HfFeBC (P4/nmm)

The starting structure is a guess, made by putting other elements into a structure that a learned potential had relaxed, and scaling its cell.

Method
VASP relaxed the cell in PBEsol, with PBE PAW potentials (B, C, Fe, Hf_pv), a 520 eV cutoff, Gaussian smearing of 0.1 eV. That geometry also served for the hybrid HSE06 (VASP) and r2SCAN+SOC (VASP).

Computing times, on virtual CPUs of a shared Intel Xeon server
Method | k-points | One run
PBEsol (VASP) | 11×11×5 | not given
r2SCAN+SOC (VASP) | 11×11×5 | not given
OFR2 (VASP) | 11×11×5 | not given
r2SCAN (Quantum ESPRESSO) | 11×11×5 | 3.8 min on 16 CPUs
HSE06 (VASP) | 10×10×4 | not given
PBEsol+DMFT (w2dynamics) | 14×14×6 | not given
One run is the wall time to compute the 8-atom cell from scratch, at fixed geometry with those k-points, plus any analysis of its bands, orbitals and charges, which differs between methods. HSE06 (VASP) takes its exact exchange from every second k-point along each axis. DMFT's k-points and times are for primitive cells, which can have fewer atoms, and one run covers its bands and all the iterations of its loop.

The formation energy's elemental references include diamond-cubic C. The anisotropy is the energy with the spins across an axis, as a mean over such directions, less that with them along it. Here that axis is the crystal's main axis of symmetry. It is the spin-orbit part alone, with no dipolar or shape energy, for a perfectly ordered crystal at 0 K, from the magnetic force theorem on a finer k-mesh than the one listed (in the first method, 20×20×9). In tests on 17 metals, PBEsol gave the measured sign for 16, but came within a factor of two for only 10. HSE06 tends to make a metal's bands too wide and its moments too large, so a GGA is often nearer to measurement. Bulk HfFeBC was computed with parallel spins. At its relaxed geometry under PBEsol, the lower of two antiparallel starts ends about 20 meV per magnetic atom lower, so the moment, gap and stability given are not the ground state's.

Structure
Tetragonal, P4/nmm (No. 129, origin choice 1), with a = 3.289 Å, c = 7.616 Å
B 2c (0, 1/2, 0.167)
C 2c (0, 1/2, 0.370)
Fe 2a (0, 0, 0)
Hf 2c (1/2, 0, 0.343)

Properties
Formation energy (eV/atom): PBEsol gives −0.630
Spin moment per atom (μB): PBEsol gives 0.30, HSE06 gives 0.43, r2SCAN+SOC gives 0.33
Volume per atom (Å³): PBEsol gives 10.30
Magnetocrystalline anisotropy (positive for an easy axis), in meV/atom: PBEsol gives 0.046

It has no band gap in PBEsol, and the states at the Fermi level are mainly Fe d. It has none in HSE06 either. LDA in the program GPAW has no result, as it didn't converge within the allowed steps. Dynamical mean-field theory (PBEsol+DMFT in w2dynamics; U = 6.6 eV and J = 0.82 eV on Fe d) describes the paramagnet at 600 K. Such results depend on U and J. The paramagnet is a metal whose quasiparticles are damped, so its mass enhancement is rough. It has a mass enhancement of 2.0 and unscreened d moments of up to 0.8 μB.

Stability
At 0 K, PBEsol finds no imaginary vibration at the zone centre.